Relaxed structures from a DFT study of one Nb atom on free-standing monolayer 1H-MoS2 with two neighbouring S vacancies in the upper face

They can include metastable forms and reference structures, such as a clean host or a free molecule. Learned potentials proposed many of the starting structures, and made any amorphous part.

A slab (Mo27NbS52, net moment 3 μB), relaxed in r2SCAN+rVV10:
80
Lattice="14.2758 8.2421 0 -14.2758 8.2421 0 0 0 17" pbc="T T F"
S 0.831 15.08 6.729
S -0.805 1.481 6.802
S -10.239 6.845 6.944
S 11.811 6.841 6.906
S 2.373 1.474 6.952
S 0.806 4.149 7.032
S -2.401 4.205 6.974
S 10.276 9.625 6.986
S 2.428 12.327 6.976
S 5.598 12.337 7.045
S -0.815 12.365 7.014
S -5.549 4.14 7.064
S -7.129 6.906 7.092
S -3.975 6.928 7.098
S -0.795 6.922 7.083
S 2.387 6.865 7.125
S 8.724 6.878 7.119
S 0.786 9.626 7.09
S 3.977 9.59 7.1
S 7.142 9.596 7.095
S -8.748 9.663 7.127
S -5.567 9.658 7.147
S -2.384 9.659 7.119
S -3.98 12.38 7.118
S 3.972 4.11 7.154
S 7.127 4.137 7.166
S 5.556 6.852 7.156
Mo -0.709 16.068 8.216
Mo -11.956 7.789 8.349
Mo -2.357 2.332 8.429
Mo 0.828 13.364 8.448
Mo 0.701 2.22 8.471
Mo 3.97 13.272 8.538
Mo -0.804 5.041 8.58
Mo -7.134 5.051 8.622
Mo -3.958 5.059 8.608
Mo -8.762 7.796 8.616
Mo 10.391 7.831 8.582
Mo 5.565 10.535 8.64
Mo 8.748 10.543 8.612
Mo -0.772 10.588 8.643
Mo 2.38 10.554 8.614
Mo -2.328 13.348 8.582
Mo 3.892 2.251 8.668
Mo 2.358 5.014 8.666
Mo 5.542 5.032 8.727
Mo 8.743 5.065 8.693
Mo -5.56 7.809 8.675
Mo -2.377 7.818 8.661
Mo 0.79 7.8 8.658
Mo 3.963 7.785 8.689
Mo 7.158 7.796 8.686
Mo -7.16 10.548 8.713
Mo -3.956 10.57 8.689
S 0.708 3.995 10.112
S -2.343 4.058 10.103
S -10.487 6.871 10.051
S 10.452 9.663 10.099
S -0.695 12.54 10.139
S 2.352 12.469 10.093
S -2.06 15.285 10.07
S -5.534 4.133 10.169
S 3.907 4.075 10.242
S -0.796 6.849 10.187
S -7.183 6.874 10.192
S -3.958 6.867 10.205
S 2.354 6.855 10.228
S 8.822 6.93 10.201
S -12.275 9.383 10.17
S -8.792 9.584 10.222
S -5.548 9.633 10.248
S 7.174 9.65 10.206
S -2.345 9.662 10.221
S 0.805 9.659 10.196
S 3.958 9.656 10.204
S -3.885 12.442 10.206
S 5.531 12.394 10.154
S 7.153 4.139 10.271
S 5.558 6.889 10.256
Nb 0.598 15.479 10.256

A slab (Mo27NbS52, net moment 1 μB), relaxed in r2SCAN+rVV10:
80
Lattice="14.2758 8.2421 0 -14.2758 8.2421 0 0 0 17" pbc="T T F"
Nb 0.764 0.444 6.26
S 2.601 1.502 7.273
S -0.945 1.437 7.395
S 0.807 4.177 7.444
S -10.252 6.852 7.442
S 11.863 6.851 7.421
S 0.772 14.951 7.392
S -2.446 4.151 7.515
S 10.23 9.635 7.519
S -0.814 12.288 7.522
S 2.369 12.292 7.516
S -5.576 4.127 7.6
S 7.158 4.133 7.625
S 4.024 4.173 7.575
S -7.116 6.872 7.59
S -3.981 6.881 7.611
S -0.807 6.884 7.579
S 2.392 6.884 7.591
S 5.564 6.88 7.63
S 8.71 6.869 7.599
S -8.648 9.641 7.574
S -5.534 9.622 7.63
S -2.388 9.604 7.616
S 0.786 9.593 7.602
S 3.967 9.597 7.612
S 7.12 9.614 7.616
S 5.557 12.343 7.578
S -3.972 12.353 7.599
Mo 0.876 2.191 8.798
Mo 13.467 7.776 8.845
Mo -11.934 7.899 8.8
Mo -2.422 2.266 8.995
Mo 0.753 13.261 8.998
Mo 3.995 2.305 9.084
Mo -7.158 5.045 9.149
Mo -3.978 5.034 9.142
Mo -0.808 4.993 9.059
Mo 2.375 5.016 9.091
Mo -8.742 7.791 9.091
Mo 0.79 7.763 9.15
Mo 10.355 7.806 9.081
Mo 2.369 10.524 9.144
Mo -2.338 13.31 9.082
Mo 3.92 13.289 9.058
Mo 5.567 5.048 9.176
Mo 8.747 5.051 9.169
Mo -5.557 7.786 9.177
Mo -2.382 7.772 9.165
Mo 3.963 7.779 9.178
Mo 7.15 7.795 9.179
Mo -7.121 10.54 9.176
Mo -3.949 10.539 9.179
Mo -0.794 10.527 9.153
Mo 5.539 10.535 9.165
Mo 8.717 10.534 9.152
S 0.751 3.917 10.511
S -10.505 6.933 10.512
S -12.053 9.523 10.52
S -2.339 4.027 10.623
S 12.106 6.991 10.584
S 2.319 12.447 10.625
S -5.563 4.126 10.708
S 3.931 4.094 10.682
S 7.157 4.133 10.735
S -3.965 6.848 10.725
S -0.79 6.789 10.675
S 2.359 6.811 10.7
S -7.196 6.879 10.699
S 5.56 6.874 10.74
S 8.8 6.901 10.696
S -8.763 9.6 10.683
S -5.542 9.621 10.739
S -2.363 9.612 10.729
S 0.791 9.605 10.709
S 3.947 9.627 10.726
S 7.142 9.633 10.729
S 10.4 9.603 10.656
S -3.899 12.414 10.696
S 5.484 12.407 10.675
S -0.759 12.45 10.656

A slab (Mo27NbS52, net moment 1 μB), relaxed in r2SCAN+rVV10:
80
Lattice="14.2758 8.2421 0 -14.2758 8.2421 0 0 0 17" pbc="T T F"
Nb -1.107 14.254 6.409
S 11.459 7.431 6.62
S 1.04 15.03 6.919
S -0.783 1.469 7.167
S 2.416 1.414 7.292
S -10.241 6.883 7.339
S 10.229 9.789 7.337
S -0.712 12.109 7.274
S 2.439 12.273 7.328
S 0.822 4.149 7.359
S 7.124 4.113 7.435
S -2.405 4.175 7.361
S 8.628 6.891 7.371
S -8.711 9.626 7.44
S -2.389 9.551 7.447
S -3.943 12.343 7.368
S 5.586 12.348 7.437
S 3.976 4.115 7.453
S -5.572 4.157 7.464
S 2.399 6.844 7.477
S -7.122 6.879 7.464
S -3.973 6.868 7.474
S -0.787 6.872 7.45
S 5.529 6.861 7.475
S 0.838 9.524 7.452
S -5.549 9.606 7.462
S 3.984 9.583 7.474
S 7.116 9.634 7.459
Mo -0.841 15.877 8.33
Mo -11.978 7.775 8.732
Mo 0.799 13.295 8.713
Mo -2.312 2.306 8.802
Mo 0.732 2.259 8.788
Mo 10.325 7.865 8.773
Mo -2.237 13.207 8.833
Mo -0.79 5.003 8.945
Mo 8.757 5.064 8.919
Mo 3.949 13.29 8.907
Mo -3.958 5.026 9.006
Mo 2.374 4.995 9
Mo 5.555 5.024 9.018
Mo -7.148 5.054 9.022
Mo 0.808 7.741 9.029
Mo -8.74 7.796 8.979
Mo -5.55 7.786 9.033
Mo -2.376 7.763 9.025
Mo 3.964 7.767 9.046
Mo 7.134 7.794 9.001
Mo -10.341 10.504 8.962
Mo -7.133 10.536 9.007
Mo -3.943 10.54 8.986
Mo -0.762 10.457 8.974
Mo 2.383 10.521 8.987
Mo 5.549 10.537 9.025
Mo 8.719 10.562 8.996
S -2.156 15.215 10.142
S -10.487 6.905 10.414
S 8.842 6.912 10.447
S -12.115 9.476 10.394
S 10.46 9.598 10.419
S -0.688 12.439 10.408
S 2.3 12.487 10.424
S -2.312 4.008 10.489
S 0.729 3.969 10.474
S -8.763 9.611 10.547
S -7.077 12.392 10.534
S -3.881 12.447 10.46
S 5.495 12.404 10.542
S -5.545 4.123 10.575
S 3.947 4.063 10.556
S -3.957 6.843 10.586
S -0.79 6.801 10.558
S 2.376 6.807 10.591
S -7.176 6.888 10.575
S 5.575 6.854 10.584
S -5.532 9.643 10.566
S -2.362 9.627 10.562
S 0.808 9.599 10.566
S 3.952 9.633 10.583
S 7.158 9.617 10.574

A slab (Mo27NbS52, net moment 1 μB), relaxed in r2SCAN+rVV10:
80
Lattice="14.2758 8.2421 0 -14.2758 8.2421 0 0 0 17" pbc="T T F"
Nb 13.459 7.77 6.072
S -0.825 1.393 7.636
S 2.439 1.409 7.61
S 0.794 15.074 7.636
S 0.812 4.146 7.684
S -2.42 4.157 7.689
S -10.28 6.873 7.684
S 11.935 6.892 7.745
S 10.249 9.62 7.704
S -0.821 12.308 7.704
S 2.39 12.31 7.689
S -5.576 4.128 7.77
S 3.986 4.124 7.79
S 7.146 4.126 7.824
S -7.137 6.879 7.781
S -3.987 6.884 7.784
S -0.804 6.877 7.759
S 2.388 6.864 7.781
S 5.556 6.857 7.816
S 8.723 6.87 7.802
S -8.712 9.633 7.79
S -5.56 9.626 7.816
S -2.402 9.606 7.788
S 0.786 9.592 7.769
S 3.968 9.59 7.784
S 7.117 9.602 7.789
S -3.966 12.363 7.802
S 5.553 12.35 7.759
Mo 0.802 2.209 9.121
Mo -11.962 7.833 9.121
Mo -2.408 2.286 9.173
Mo 13.623 7.866 9.224
Mo 0.775 13.257 9.173
Mo 3.927 2.268 9.308
Mo -7.156 5.041 9.327
Mo -3.973 5.032 9.31
Mo -0.805 5.001 9.261
Mo 2.369 5.013 9.31
Mo -8.75 7.788 9.31
Mo -2.386 7.774 9.337
Mo 0.787 7.767 9.327
Mo 10.348 7.833 9.302
Mo -0.795 10.526 9.316
Mo 2.371 10.528 9.31
Mo 5.539 10.531 9.337
Mo 8.718 10.534 9.317
Mo -2.319 13.288 9.301
Mo 3.928 13.288 9.261
Mo 5.549 5.029 9.372
Mo 8.746 5.05 9.368
Mo -5.564 7.784 9.357
Mo 3.959 7.775 9.357
Mo 7.145 7.786 9.362
Mo -7.147 10.534 9.372
Mo -3.961 10.538 9.362
S 2.161 1.248 10.805
S -2.347 4.038 10.81
S 0.738 3.973 10.772
S -10.466 6.896 10.772
S 12.105 6.99 10.805
S 10.396 9.64 10.839
S -0.73 12.426 10.839
S 2.323 12.434 10.81
S -5.557 4.121 10.876
S 3.92 4.081 10.892
S 7.147 4.127 10.928
S -3.965 6.844 10.895
S -0.795 6.811 10.86
S 2.355 6.832 10.892
S -7.182 6.866 10.892
S 5.55 6.869 10.923
S 8.785 6.903 10.898
S -8.782 9.597 10.892
S -5.552 9.615 10.922
S -2.363 9.613 10.899
S 0.79 9.613 10.875
S 3.944 9.629 10.895
S 7.143 9.632 10.899
S -3.906 12.4 10.898
S 5.5 12.391 10.86

A slab (Mo27NbS52, net moment 1 μB), relaxed in r2SCAN+rVV10:
80
Lattice="14.2758 8.2421 0 -14.2758 8.2421 0 0 0 17" pbc="T T F"
Nb -13.52 8.668 6.086
S 2.472 1.436 7.546
S -0.822 1.355 7.675
S -2.417 4.137 7.707
S 0.804 4.15 7.676
S -10.286 6.861 7.675
S 11.919 6.88 7.701
S 10.256 9.617 7.716
S -0.815 12.315 7.719
S 2.378 12.315 7.709
S 0.765 15.09 7.679
S -5.569 4.122 7.78
S 7.157 4.131 7.801
S 4.003 4.159 7.763
S -7.13 6.871 7.777
S -3.977 6.875 7.789
S -0.804 6.875 7.768
S 2.388 6.875 7.779
S 5.563 6.877 7.806
S 8.728 6.87 7.792
S -8.676 9.629 7.762
S -5.539 9.62 7.805
S -2.389 9.606 7.794
S 0.787 9.598 7.781
S 3.968 9.6 7.791
S 7.126 9.611 7.794
S 5.552 12.349 7.768
S -3.96 12.365 7.792
Mo 0.841 2.22 9.109
Mo -11.943 7.871 9.107
Mo -2.4 2.254 9.188
Mo 13.487 7.788 9.207
Mo 0.763 13.273 9.19
Mo 3.967 2.292 9.266
Mo -7.154 5.041 9.332
Mo -3.969 5.026 9.32
Mo -0.801 4.996 9.268
Mo 2.376 5.015 9.296
Mo -8.748 7.791 9.293
Mo -2.382 7.774 9.344
Mo 0.789 7.766 9.334
Mo 10.354 7.805 9.301
Mo -7.131 10.537 9.349
Mo -0.794 10.532 9.331
Mo 2.37 10.53 9.322
Mo 5.543 10.533 9.345
Mo 8.725 10.529 9.33
Mo -2.338 13.307 9.302
Mo 3.925 13.286 9.268
Mo 5.562 5.04 9.35
Mo -5.559 7.782 9.353
Mo 3.963 7.778 9.355
Mo 7.15 7.79 9.359
Mo -3.954 10.537 9.358
Mo -5.531 13.289 9.355
S 2.238 1.298 10.79
S -2.343 4.021 10.815
S 0.755 3.962 10.766
S -10.474 6.915 10.759
S 12.049 6.957 10.848
S 10.402 9.618 10.848
S -0.741 12.439 10.846
S 2.315 12.439 10.82
S -5.555 4.121 10.885
S 3.942 4.083 10.866
S -3.964 6.844 10.899
S -0.792 6.806 10.867
S 2.362 6.825 10.888
S -7.186 6.875 10.885
S 5.556 6.868 10.914
S 8.78 6.892 10.892
S -8.771 9.612 10.864
S -5.55 9.617 10.912
S -2.365 9.614 10.906
S 0.791 9.611 10.887
S 3.948 9.627 10.902
S 7.146 9.628 10.907
S -7.127 12.367 10.912
S -3.915 12.397 10.891
S 5.5 12.394 10.867

A slab (Mo27NbS52, net moment 3 μB), relaxed in r2SCAN+rVV10:
80
Lattice="14.2758 8.2421 0 -14.2758 8.2421 0 0 0 17" pbc="T T F"
S -0.816 1.477 6.715
S 0.929 14.99 6.774
S -2.534 15.009 6.855
S -2.405 4.151 7.038
S 0.789 4.195 6.983
S -10.272 6.854 7.046
S -11.845 9.565 6.988
S 10.287 9.607 7.044
S -0.802 12.301 7.005
S 2.415 12.276 7.003
S -5.561 4.107 7.122
S 3.976 4.066 7.143
S 8.686 6.831 7.12
S -3.992 6.869 7.142
S -0.813 6.901 7.088
S 2.393 6.856 7.118
S -2.409 9.605 7.128
S 0.793 9.589 7.098
S 3.99 9.568 7.124
S 7.146 9.582 7.136
S -3.982 12.325 7.128
S 5.581 12.324 7.109
S 5.552 6.821 7.163
S -7.144 6.863 7.155
S -8.744 9.613 7.174
S -5.579 9.605 7.181
S -7.149 12.327 7.178
Nb -0.752 16.024 8.132
Mo 0.746 2.243 8.397
Mo -2.298 2.24 8.502
Mo -11.984 7.699 8.482
Mo 0.827 13.266 8.455
Mo -0.808 5.03 8.588
Mo 2.361 4.999 8.64
Mo 10.345 7.781 8.581
Mo -0.788 10.529 8.642
Mo 2.384 10.51 8.643
Mo -2.318 13.301 8.575
Mo 3.945 13.258 8.601
Mo -7.143 5.016 8.689
Mo -3.961 5.009 8.661
Mo 5.537 4.996 8.727
Mo -8.764 7.763 8.691
Mo -5.566 7.766 8.723
Mo -2.386 7.777 8.682
Mo 0.788 7.768 8.66
Mo 3.963 7.754 8.699
Mo 7.147 7.758 8.703
Mo -10.393 10.476 8.684
Mo -7.163 10.511 8.746
Mo -3.965 10.525 8.71
Mo 5.56 10.505 8.684
Mo 8.754 10.512 8.664
Mo -5.539 13.267 8.701
S -2.315 4.016 10.141
S 0.722 3.986 10.086
S -10.467 6.839 10.143
S 12.162 7.05 10.072
S 2.325 12.417 10.128
S -0.708 12.461 10.111
Mo -0.484 0.862 10.195
S -5.534 4.091 10.23
S 3.892 4.064 10.241
S -3.952 6.827 10.247
S -0.792 6.824 10.2
S 2.351 6.818 10.224
S 8.803 6.883 10.215
S -12.291 9.373 10.192
S -2.353 9.621 10.238
S 0.793 9.613 10.206
S 3.954 9.609 10.234
S 7.17 9.605 10.241
S 10.46 9.588 10.15
S -3.877 12.411 10.21
S 5.51 12.358 10.212
S -7.179 6.841 10.26
S 5.55 6.846 10.267
S -8.81 9.579 10.263
S -5.549 9.602 10.284
S -7.13 12.356 10.285

A slab (Mo27NbS52, net moment 3 μB), relaxed in r2SCAN+rVV10:
80
Lattice="14.2758 8.2421 0 -14.2758 8.2421 0 0 0 17" pbc="T T F"
S 1.454 14.433 6.452
S -12.032 9.504 6.968
S -1.029 1.802 7.063
S -10.026 6.745 7.111
Nb 0.211 16.251 7.092
S 0.76 4.318 7.185
S 2.538 12.075 7.228
S -0.804 12.325 7.237
S 3.94 4.088 7.324
S -2.509 4.285 7.323
S -8.731 9.606 7.315
S 10.177 9.669 7.335
S 5.673 12.254 7.339
S -5.557 4.144 7.424
S 7.147 4.128 7.384
S 5.557 6.835 7.415
S -7.065 6.867 7.384
S -3.988 6.938 7.42
S -0.832 6.941 7.379
S 2.387 6.889 7.386
S 8.738 6.889 7.396
S 12.08 7.058 7.415
S 4.013 9.524 7.407
S -5.552 9.648 7.4
S -2.395 9.641 7.387
S 0.796 9.577 7.375
S 7.135 9.577 7.424
S -3.933 12.419 7.37
Mo -11.801 7.466 8.405
Mo 0.667 2.404 8.549
Mo 0.976 13.242 8.541
Mo -2.513 2.385 8.808
Mo -10.448 10.416 8.764
Mo 4.035 13.2 8.771
Mo 2.338 5.008 8.864
Mo 5.523 4.983 8.927
Mo -0.837 5.067 8.864
Mo 8.753 5.063 8.938
Mo -8.728 7.76 8.851
Mo 0.782 7.778 8.946
Mo 10.328 7.846 8.935
Mo -7.176 10.534 8.92
Mo 2.411 10.453 8.926
Mo -3.955 10.588 8.941
Mo -0.77 10.567 8.891
Mo -2.272 13.352 8.864
Mo -7.137 5.037 8.953
Mo -4.007 5.113 8.974
Mo 3.971 7.735 8.977
Mo -5.558 7.829 8.975
Mo -2.393 7.835 8.97
Mo 7.145 7.755 8.979
Mo 5.565 10.484 8.969
Mo 8.692 10.545 8.978
Mo 13.17 8.455 9.107
S -12.287 9.278 10.048
S 0.717 3.978 10.335
S -10.469 6.809 10.273
S 2.372 12.443 10.312
S -0.591 12.54 10.301
S 3.864 3.959 10.388
S -8.884 9.591 10.39
S -2.376 4.115 10.456
S -5.576 4.151 10.536
S 2.351 6.792 10.49
S 5.545 6.788 10.521
S -7.198 6.899 10.489
S -3.977 6.933 10.548
S -0.806 6.852 10.488
S 8.772 6.878 10.508
S 12.029 6.953 10.524
S 0.778 9.631 10.489
S 3.964 9.58 10.532
S 7.135 9.588 10.547
S 10.359 9.649 10.498
S -5.576 9.68 10.503
S -2.353 9.702 10.496
S -7.147 12.351 10.481
S -3.863 12.446 10.454
S 5.515 12.364 10.465

A slab (Mo27NbS52, net moment 3 μB), relaxed in r2SCAN+rVV10:
80
Lattice="14.2758 8.2421 0 -14.2758 8.2421 0 0 0 17" pbc="T T F"
S 1.255 14.727 6.418
S -0.974 1.901 6.61
S 0.792 4.427 6.829
S 2.308 1.335 6.917
S -10.058 6.796 6.858
S 2.573 12.187 6.904
S 3.987 4.143 7.029
S -2.489 4.335 7.017
S -7.072 6.892 7.126
S -0.835 7.04 7.082
S 2.406 6.958 7.084
S 4.055 9.575 7.101
S 10.292 9.588 7.135
S -8.713 9.655 7.052
S 0.773 9.669 7.102
S 5.693 12.3 7.065
S -0.9 12.374 7.096
S -5.521 4.136 7.15
S 7.144 4.146 7.181
S 5.597 6.865 7.151
S 8.798 6.882 7.244
S -3.983 6.969 7.165
S 7.199 9.588 7.162
S -5.567 9.662 7.185
S -2.402 9.702 7.187
S -4.002 12.403 7.219
Nb 0.029 16.428 7.444
S -2.082 15.214 7.635
Mo 0.637 2.589 8.245
Mo -11.793 7.489 8.259
Mo 0.953 13.22 8.353
Mo 3.879 2.272 8.485
Mo -2.368 2.49 8.464
Mo -0.806 5.159 8.547
Mo 4.051 13.245 8.511
Mo 2.356 5.065 8.555
Mo -8.744 7.795 8.594
Mo 0.794 7.846 8.649
Mo 2.437 10.509 8.605
Mo 5.511 5.026 8.688
Mo -7.109 5.051 8.677
Mo -3.965 5.123 8.698
Mo -5.566 7.828 8.73
Mo 3.992 7.787 8.679
Mo 7.153 7.781 8.744
Mo -2.387 7.869 8.719
Mo -7.197 10.543 8.709
Mo 5.605 10.52 8.679
Mo -0.771 10.612 8.691
Mo 8.762 10.553 8.712
Mo 8.697 5.043 8.788
Mo 10.325 7.85 8.845
Mo -4.002 10.57 8.766
Mo -2.491 13.242 8.863
Mo -0.41 15.047 9.522
S 0.911 0.578 9.666
S 0.729 4.078 10.048
S 2.421 12.424 10.045
S 3.83 4.019 10.127
S -10.429 6.848 10.064
S -8.921 9.609 10.146
S -2.286 4.172 10.153
S 2.365 6.847 10.179
S -7.205 6.898 10.224
S -0.771 6.905 10.203
S 3.985 9.628 10.22
S 0.838 9.671 10.21
S 10.497 9.768 10.217
S 5.548 12.386 10.188
S -0.62 12.598 10.214
S 7.047 4.111 10.287
S -5.535 4.159 10.258
S 5.522 6.848 10.263
S -3.961 6.925 10.284
S 8.693 6.899 10.341
S -5.624 9.634 10.296
S 7.17 9.637 10.276
S -2.342 9.694 10.285
S -4.059 12.323 10.387
S 11.719 6.789 10.582
